Relaxed structures: Fm-3m BaF2(110) on C2221 Y3TaO7(100)

3 cells of BaF2(110) on 1 of Y3TaO7(100), with [1-1-2] along [001]; the film is strained by −1.5% and −1.8% in the plane and +1.6% along its normal. The learned potential PET-MAD placed the film on the substrate, for up to three pairs of terminations. DFT then relaxed up to 6 Å on each side of the interface, with the rest of the substrate held and the rest of the film rigid, and the same atoms of each slab alone.

The interface (27 Ba, 54 F, 70 O, 10 Ta and 30 Y atoms), relaxed in r2SCAN+rVV10:
191
Lattice="7.4245 0 0 0 10.4666 0 0 0 51.2" pbc="T T F"
O 0.417 5.603 6.524
Y 1.812 3.133 6.733
O 3.75 4.046 6.81
Y 1.044 7.568 7.122
O 2.958 6.765 7.277
O 7.15 3.183 7.524
O 2.068 1.515 8.027
O 5.77 9.064 8.133
Ta 7.237 4.912 8.218
Ta 3.646 5.288 8.217
O 5.526 5.796 8.294
O 1.766 9.24 8.355
O 1.81 4.463 8.47
Y 3.766 0.016 8.629
O 5.46 1.238 8.62
Y 7.321 0.11 8.68
O 0.405 6.81 9.051
O 3.897 3.983 9.832
Y 5.637 7.655 9.797
O 3.588 6.558 9.91
Y 1.845 2.888 10.1
O 7.236 4.234 10.081
Y 5.592 2.62 10.256
Y 1.927 7.981 10.299
O 0.251 1.337 10.544
O 3.355 1.291 10.649
O 4.019 9.201 10.555
O 7.19 9.177 10.56
Y 3.761 5.263 11.821
Ta 3.712 0 12.05
Ta 0 0 12.065
O 5.568 0.704 12.057
O 5.568 3.781 12.057
O 1.856 3.882 12.057
O 5.568 6.585 12.057
O 1.856 6.686 12.057
O 1.856 9.762 12.057
Y 0 5.233 12.252
O 0.308 1.335 13.429
O 7.117 9.132 13.429
O 3.524 1.288 13.581
O 3.9 9.179 13.581
Y 5.622 2.433 13.792
Y 1.802 8.034 13.792
Y 1.91 2.801 14.048
Y 5.515 7.666 14.048
O 7.236 3.945 14.259
O 0.188 6.521 14.259
O 4.02 3.898 14.411
O 3.405 6.568 14.411
Y 3.712 0 15.588
O 5.568 1.351 15.783
O 1.856 1.453 15.783
O 1.856 4.529 15.783
Ta 0 5.233 15.79
Ta 3.712 5.233 15.775
O 5.568 5.938 15.783
O 5.568 9.014 15.783
O 1.856 9.116 15.783
Y 0 0 15.978
O 7.117 3.898 17.155
O 0.308 6.568 17.155
O 3.9 3.945 17.306
O 3.524 6.521 17.306
Y 1.802 2.801 17.518
Y 5.622 7.666 17.518
Y 5.515 2.433 17.774
Y 1.91 8.034 17.774
O 0.188 1.288 17.985
O 7.236 9.179 17.985
O 3.405 1.335 18.136
O 4.02 9.132 18.136
Y 3.712 5.233 19.314
O 5.58 0.696 19.525
O 1.84 6.629 19.45
O 5.603 6.555 19.464
O 1.862 9.743 19.5
Ta 0.019 10.447 19.511
Ta 3.713 10.458 19.496
O 1.919 3.82 19.588
O 5.494 3.773 19.566
Y 0.042 5.183 19.707
O 0.368 1.278 20.916
O 3.941 9.092 20.944
O 7.133 9.127 20.917
O 3.501 1.27 21.058
Y 5.665 2.418 21.257
Y 1.893 7.854 21.266
Y 5.513 7.566 21.446
O 0.164 6.452 21.64
Y 1.932 2.785 21.714
O 7.311 3.898 21.711
O 3.486 6.264 21.736
O 4.274 3.593 22.629
Y 3.658 10.394 22.947
O 1.931 9.101 23.025
Y 0.11 10.335 22.993
O 5.722 1.193 23.086
O 5.593 5.983 23.225
O 5.489 8.98 23.205
O 1.882 4.626 23.32
Ta 0.01 5.217 23.25
O 1.732 1.419 23.4
Ta 3.716 5.322 23.518
O 6.87 3.892 24.535
O 0.327 6.657 24.467
Y 5.154 2.539 24.644
O 3.738 6.858 24.689
Y 5.849 7.717 24.8
F 7.317 9.529 25.147
F 3.818 0.788 25.158
O 3.861 4.204 25.167
Ba 1.602 2.822 25.668
Ba 1.873 7.631 26.264
F 5.759 2.379 26.784
F 0.938 5.109 26.879
F 6.427 7.571 26.921
Ba 5.681 5.014 27.157
F 3.659 6.401 27.705
F 2.142 2.542 28.263
F 1.611 7.738 29.047
Ba 4.418 1.475 29.06
F 4.461 4.054 29.245
Ba 1.977 5.062 29.212
F 4.217 9.418 29.18
F 6.815 0.588 29.29
Ba 6.608 8.494 29.327
F 6.825 5.829 29.355
F 3.054 0.73 31.286
Ba 3.002 8.509 31.299
Ba 0.558 1.475 31.391
F 5.506 2.32 31.387
F 0.676 4.069 31.359
Ba 5.556 4.96 31.446
F 3.068 5.883 31.439
F 5.479 7.61 31.458
F 0.533 9.327 31.45
F 6.769 0.635 33.613
Ba 4.276 1.494 33.614
F 1.784 2.351 33.613
F 4.294 4.124 33.613
Ba 1.801 4.982 33.614
F 6.734 5.84 33.613
F 1.819 7.612 33.613
Ba 6.751 8.471 33.614
F 4.259 9.329 33.613
F 3.056 0.635 35.824
Ba 0.564 1.494 35.824
F 5.497 2.351 35.823
F 0.582 4.124 35.824
Ba 5.513 4.982 35.824
F 3.022 5.84 35.823
F 5.531 7.612 35.824
Ba 3.038 8.471 35.824
F 0.547 9.329 35.823
F 6.769 0.635 38.034
Ba 4.276 1.494 38.034
F 1.784 2.351 38.033
F 4.294 4.124 38.034
Ba 1.801 4.982 38.034
F 6.734 5.84 38.033
F 1.819 7.612 38.034
Ba 6.751 8.471 38.034
F 4.259 9.329 38.033
Ba 0.564 1.495 40.235
Ba 5.513 4.984 40.235
Ba 3.038 8.473 40.235
F 3.063 0.641 40.264
F 5.495 2.347 40.263
F 0.589 4.129 40.264
F 3.02 5.836 40.263
F 5.538 7.618 40.264
F 0.545 9.325 40.263
F 6.78 0.644 42.459
Ba 4.276 1.496 42.529
F 1.777 2.344 42.457
F 4.305 4.133 42.459
Ba 1.801 4.984 42.529
F 6.727 5.833 42.457
F 1.831 7.622 42.459
Ba 6.751 8.473 42.529
F 4.252 9.322 42.457
F 2.978 0.583 44.638
Ba 0.566 1.496 44.555
F 5.584 2.41 44.635
F 0.504 4.072 44.638
Ba 5.516 4.985 44.555
F 3.109 5.899 44.635
F 5.453 7.56 44.638
Ba 3.041 8.474 44.555
F 0.635 9.388 44.635

The strained slab of Fm-3m BaF2(110) alone (27 Ba and 54 F atoms), relaxed in r2SCAN+rVV10:
81
Lattice="7.4245 0 0 0 10.4666 0 0 0 30.72" pbc="T T F"
F 2.984 0.585 6.558
Ba 0.565 1.493 6.622
F 5.571 2.4 6.555
F 0.509 4.074 6.558
Ba 5.515 4.982 6.622
F 3.096 5.889 6.555
F 5.459 7.563 6.558
Ba 3.04 8.47 6.622
F 0.621 9.378 6.555
F 6.782 0.645 8.726
Ba 4.277 1.494 8.662
F 1.773 2.342 8.726
F 4.308 4.134 8.726
Ba 1.802 4.982 8.662
F 6.723 5.831 8.726
F 1.833 7.623 8.726
Ba 6.752 8.471 8.662
F 4.248 9.32 8.726
F 3.062 0.642 10.926
F 5.492 2.348 10.926
F 0.587 4.131 10.926
F 3.017 5.837 10.926
F 5.537 7.62 10.926
F 0.542 9.326 10.926
Ba 0.564 1.495 10.952
Ba 5.513 4.984 10.952
Ba 3.038 8.473 10.952
F 6.767 0.637 13.152
Ba 4.275 1.496 13.152
F 1.783 2.354 13.151
F 4.293 4.126 13.152
Ba 1.8 4.985 13.152
F 6.733 5.843 13.151
F 1.818 7.615 13.152
Ba 6.75 8.474 13.152
F 4.258 9.332 13.151
F 3.055 0.637 15.362
Ba 0.562 1.496 15.362
F 5.495 2.354 15.362
F 0.58 4.126 15.362
Ba 5.512 4.985 15.362
F 3.021 5.843 15.362
F 5.53 7.615 15.362
Ba 3.037 8.474 15.362
F 0.546 9.332 15.362
F 6.767 0.637 17.573
Ba 4.275 1.496 17.573
F 1.783 2.354 17.572
F 4.293 4.126 17.573
Ba 1.8 4.985 17.573
F 6.733 5.843 17.572
F 1.818 7.615 17.573
Ba 6.75 8.474 17.573
F 4.258 9.332 17.572
F 3.062 0.643 19.802
Ba 0.562 1.498 19.773
F 5.493 2.35 19.801
F 0.587 4.132 19.802
Ba 5.512 4.987 19.773
F 3.019 5.839 19.801
F 5.537 7.621 19.802
Ba 3.037 8.476 19.773
F 0.544 9.328 19.801
F 6.779 0.647 21.998
F 1.776 2.347 21.996
F 4.304 4.136 21.998
F 6.726 5.836 21.996
F 1.829 7.625 21.998
F 4.251 9.325 21.996
Ba 4.275 1.498 22.067
Ba 1.8 4.987 22.067
Ba 6.75 8.476 22.067
Ba 0.565 1.499 24.094
Ba 5.514 4.988 24.094
Ba 3.04 8.477 24.094
F 2.977 0.585 24.176
F 5.583 2.413 24.174
F 0.502 4.074 24.176
F 3.108 5.902 24.174
F 5.452 7.563 24.176
F 0.633 9.391 24.174

The interface (27 Ba, 54 F, 70 O, 10 Ta and 30 Y atoms), relaxed in r2SCAN+rVV10:
191
Lattice="7.4245 0 0 0 10.4666 0 0 0 51.84" pbc="T T F"
O 3.774 9.032 6.597
Y 2.032 7.79 6.84
O 0.135 6.504 7.023
Y 5.387 7.5 6.954
O 3.511 6.337 7.092
O 4.539 3.683 7.602
O 1.843 4.64 8.496
Ta 3.817 4.973 8.541
O 5.846 8.801 8.47
Y 3.717 10.335 8.517
O 1.893 1.14 8.609
O 1.731 8.833 8.612
Ta 0.07 5.366 8.695
O 5.585 5.987 8.655
O 5.502 1.006 8.896
Y 7.42 10.43 9.02
O 7.055 3.767 9.58
Y 1.805 2.714 10.127
O 3.789 3.909 10.205
O 0.275 6.437 10.175
O 3.564 6.517 10.175
Y 5.551 7.633 10.386
Y 5.457 2.421 10.527
Y 1.97 7.976 10.658
O 3.978 9.224 10.805
O 0.203 1.313 10.864
O 7.219 9.139 10.878
O 3.346 1.372 11.074
Y 3.68 5.197 12.13
Ta 3.712 0 12.347
Ta 0 0 12.362
O 5.568 0.704 12.354
O 5.568 3.781 12.354
O 1.856 3.882 12.354
O 5.568 6.585 12.354
O 1.856 6.686 12.354
O 1.856 9.762 12.354
Y 0 5.233 12.549
O 0.308 1.335 13.726
O 7.117 9.132 13.726
O 3.524 1.288 13.878
O 3.9 9.179 13.878
Y 5.622 2.433 14.089
Y 1.802 8.034 14.089
Y 1.91 2.801 14.345
Y 5.515 7.666 14.345
O 7.236 3.945 14.556
O 0.188 6.521 14.556
O 4.02 3.898 14.707
O 3.405 6.568 14.707
Y 3.712 0 15.885
O 5.568 1.351 16.08
O 1.856 1.453 16.08
O 1.856 4.529 16.08
Ta 0 5.233 16.087
Ta 3.712 5.233 16.072
O 5.568 5.938 16.08
O 5.568 9.014 16.08
O 1.856 9.116 16.08
Y 0 0 16.275
O 7.117 3.898 17.452
O 0.308 6.568 17.452
O 3.9 3.945 17.603
O 3.524 6.521 17.603
Y 1.802 2.801 17.815
Y 5.622 7.666 17.815
Y 5.515 2.433 18.071
Y 1.91 8.034 18.071
O 0.188 1.288 18.282
O 7.236 9.179 18.282
O 3.405 1.335 18.433
O 4.02 9.132 18.433
Y 3.712 5.233 19.611
Ta 0.013 0.025 19.799
O 5.577 0.686 19.833
O 5.598 6.532 19.751
O 1.848 6.634 19.755
O 1.848 9.742 19.795
Ta 3.712 10.463 19.79
O 5.517 3.746 19.89
O 1.916 3.809 19.924
Y 0.044 5.149 20.088
O 0.363 1.283 21.219
O 3.928 9.104 21.234
O 7.151 9.148 21.244
O 3.474 1.258 21.344
Y 1.777 7.949 21.483
Y 5.651 2.419 21.669
Y 5.592 7.581 21.709
O 3.458 6.389 21.929
O 0.181 6.468 21.95
Y 1.916 2.722 22.077
O 7.312 3.881 22.101
O 4.1 3.692 22.686
Y 3.753 10.381 23.185
O 5.624 1.065 23.35
O 1.978 8.953 23.44
Y 7.375 10.286 23.367
Ta 3.675 5.361 23.453
O 5.572 5.929 23.512
O 5.385 8.818 23.479
O 1.917 4.556 23.695
Ta 0.012 5.116 23.704
O 1.8 1.261 23.775
O 0.372 6.657 24.82
O 6.953 3.932 24.98
O 3.545 6.412 25.092
Y 5.729 7.593 25.142
O 7.258 9.289 25.365
Y 1.773 8.281 25.512
F 4.003 8.991 26.008
Ba 1.279 2.351 26.128
F 1.673 10.164 27.171
F 3.27 3.445 27.417
F 5.763 7.235 27.414
F 1.403 7.288 27.473
F 6.654 1.874 27.65
Ba 6.401 9.901 27.64
Ba 3.544 5.872 27.688
Ba 5.038 2.72 29.6
F 4.972 0.054 29.688
F 4.995 5.352 29.703
Ba 0.025 6.298 29.676
Ba 2.497 9.735 29.712
F 2.613 1.78 29.824
F 0.047 3.788 29.76
F 2.612 7.063 29.806
F 0.024 8.925 29.757
Ba 1.3 2.781 31.821
F 1.297 0.101 31.899
F 6.208 1.899 31.854
F 3.82 3.621 31.877
F 1.269 5.447 31.892
F 6.273 7.117 31.873
F 3.74 8.884 31.91
Ba 3.782 6.231 31.959
Ba 6.221 9.757 31.953
F 5.025 0.137 34.122
F 2.515 1.909 34.122
Ba 5.007 2.767 34.123
F 0.075 3.625 34.122
F 4.99 5.398 34.122
Ba 0.057 6.255 34.123
F 2.55 7.114 34.122
F 0.04 8.887 34.122
Ba 2.532 9.744 34.123
F 1.312 0.137 36.333
F 6.228 1.909 36.332
Ba 1.294 2.767 36.333
F 3.787 3.625 36.333
F 1.278 5.398 36.332
Ba 3.769 6.255 36.333
F 6.262 7.114 36.333
F 3.753 8.887 36.332
Ba 6.244 9.744 36.333
F 5.025 0.137 38.543
F 2.515 1.909 38.542
Ba 5.007 2.767 38.543
F 0.075 3.625 38.543
F 4.99 5.398 38.542
Ba 0.057 6.255 38.543
F 2.55 7.114 38.543
F 0.04 8.887 38.542
Ba 2.532 9.744 38.543
Ba 1.294 2.765 40.744
Ba 3.769 6.254 40.744
Ba 6.244 9.743 40.744
F 1.319 0.131 40.773
F 6.225 1.913 40.772
F 3.794 3.619 40.773
F 1.276 5.402 40.772
F 6.269 7.108 40.773
F 3.751 8.891 40.772
F 5.036 0.127 42.968
F 2.508 1.916 42.966
Ba 5.007 2.764 43.037
F 0.087 3.616 42.968
F 4.983 5.405 42.966
Ba 0.057 6.253 43.037
F 2.561 7.105 42.968
F 0.033 8.894 42.966
Ba 2.532 9.742 43.037
F 1.234 0.189 45.147
F 6.315 1.85 45.144
Ba 1.297 2.764 45.064
F 3.709 3.677 45.147
F 1.365 5.338 45.144
Ba 3.772 6.253 45.064
F 6.184 7.166 45.147
F 3.84 8.827 45.144
Ba 6.247 9.742 45.064
